Relaxed surfaces of YSb3Te6 (R3m)

Miller indices refer to the conventional cell with roughly a = 4.3 Å, c = 62.1 Å. A slab's termination, or an adsorbate's site, needn't be the most stable one. Unless it was free, the lattice is the bulk crystal's, which may come from another functional.

A (0001) slab (3 Sb, 6 Te and 1 Y atoms), relaxed in r2SCAN with the first 4 atoms held:
10
Lattice="4.329 0 0 -2.1645 3.749 0 0 0 33.2701" pbc="T T F"
Y 0 0 13.351
Te 0 2.499 14.979
Te 2.165 1.25 18.296
Sb 0 0 19.962
Te 0 0 7.661
Sb 0 2.499 9.297
Te 2.165 1.25 11.34
Te 0 2.499 21.946
Sb 2.165 1.25 23.92
Te 0 0 25.6

A (11-20) slab (15 Sb, 30 Te and 5 Y atoms), relaxed in r2SCAN with the first 10 atoms held:
50
Lattice="7.4981 0 0 2.4994 21.1529 0 0 0 23.958" pbc="T T F"
Te 7.498 0.057 11.979
Y 2.499 2.042 11.979
Te 4.999 3.671 11.979
Te 7.498 6.988 11.979
Sb 2.499 8.653 11.979
Te 4.999 10.67 11.979
Sb 7.498 12.615 11.979
Te 2.499 14.311 11.979
Te 4.999 17.494 11.979
Sb 7.498 19.131 11.979
Te 4.989 3.247 7.223
Te 0.178 0.084 7.666
Te 7.411 7.084 7.714
Te 5.045 10.679 7.717
Te 2.583 14.212 7.659
Te 4.986 17.531 7.749
Sb 2.247 8.543 7.821
Sb 7.699 12.667 7.822
Y 2.464 2.037 7.851
Sb 7.222 19.099 7.878
Y 6.257 2.087 9.632
Sb 3.869 12.581 9.643
Sb 6.124 8.773 9.714
Te 1.285 10.651 9.675
Sb 3.687 19.256 9.715
Te 3.816 0.04 9.793
Te 3.707 7.02 9.805
Te 6.363 14.266 9.8
Te 8.755 17.566 9.799
Te 1.276 3.754 9.86
Te 1.276 3.754 14.098
Te 3.816 0.04 14.165
Te 3.707 7.02 14.153
Sb 6.124 8.773 14.244
Te 6.363 14.266 14.158
Te 8.755 17.566 14.159
Sb 3.687 19.256 14.243
Y 6.257 2.087 14.326
Te 1.285 10.651 14.283
Sb 3.869 12.581 14.315
Y 2.464 2.037 16.107
Sb 2.247 8.543 16.137
Sb 7.699 12.667 16.136
Sb 7.222 19.099 16.08
Te 7.411 7.084 16.244
Te 5.045 10.679 16.241
Te 4.986 17.531 16.209
Te 0.178 0.084 16.292
Te 2.583 14.212 16.299
Te 4.989 3.247 16.735

A (0001) slab (3 Sb, 6 Te and 1 Y atoms), relaxed in r2SCAN with the first 4 atoms held:
10
Lattice="4.329 0 0 -2.1645 3.749 0 0 0 33.1361" pbc="T T F"
Sb 0 0 13.277
Te 0 2.499 14.974
Te 2.165 1.25 18.157
Sb 0 0 19.793
Te 0 0 7.658
Sb 0 2.499 9.328
Te 2.165 1.25 11.31
Te 0 2.499 21.834
Y 2.165 1.25 23.862
Te 0 0 25.461

A (1 0 -1 10) slab (12 Sb, 24 Te and 4 Y atoms), relaxed in r2SCAN with the first 20 atoms held:
40
Lattice="4.329 0 0 0 24.5686 0 0 0 25.5946" pbc="T T F"
Te 2.165 7.923 10.878
Te 0 20.147 10.913
Sb 0 9.992 11.107
Te 0 0.049 11.175
Y 2.165 2.394 11.241
Te 2.165 12.365 11.156
Sb 0 14.675 11.243
Sb 2.165 22.192 11.157
Te 0 4.432 11.489
Te 2.165 16.771 11.456
Te 0 9.83 14.106
Te 2.165 22.054 14.141
Sb 2.165 11.899 14.335
Te 2.165 1.956 14.403
Te 0 14.272 14.384
Sb 0 24.099 14.385
Y 0 4.301 14.469
Sb 2.165 16.582 14.471
Te 2.165 6.339 14.717
Te 0 18.678 14.684
Te 0 5.976 7.72
Te 2.165 18.101 7.855
Sb 2.165 7.836 7.985
Te 0 10.447 7.987
Sb 0 19.982 7.995
Te 2.165 22.701 7.973
Y 0 0.28 8.196
Te 2.165 2.381 8.22
Sb 2.165 12.523 8.283
Te 0 14.808 8.423
Te 2.165 11.798 17.145
Sb 2.165 1.606 17.265
Sb 0 14.042 17.26
Te 0 24.045 17.25
Te 0 3.864 17.612
Te 2.165 16.184 17.57
Sb 0 18.748 17.566
Y 2.165 6.309 17.707
Te 2.165 20.642 17.853
Te 0 8.023 18.533

A (10-17) slab (9 Sb, 18 Te and 3 Y atoms), relaxed in r2SCAN with the first 12 atoms held:
30
Lattice="4.329 0 0 -2.1645 22.8903 0 0 0 25.8061" pbc="T T F"
Te 2.165 7.89 11.114
Te 0 4.347 11.227
Sb 0 9.906 11.633
Te 2.165 12.248 12.017
Sb 0 14.523 12.428
Te 2.165 16.568 12.935
Te 0 19.987 12.873
Sb 2.165 21.977 13.403
Te 2.165 1.486 13.763
Y 0 3.797 14.159
Te 0 9.323 14.579
Te 2.165 5.78 14.692
Te 0.001 6.465 7.656
Sb 2.165 8.257 8.254
Te 0 10.825 8.715
Sb 2.165 12.959 9.094
Te 0 15.06 9.534
Te 2.164 18.512 9.465
Sb 0 20.324 9.973
Te 0 0.186 10.389
Y 2.165 2.3 10.815
Sb 2.164 11.423 14.945
Te 0 13.624 15.357
Sb 2.164 16.185 15.771
Te -0.001 18.038 16.319
Te 2.164 21.508 16.309
Sb 2.164 0.685 16.582
Te 0 2.907 17.197
Y 2.164 5.286 17.636
Te 0 6.868 18.718
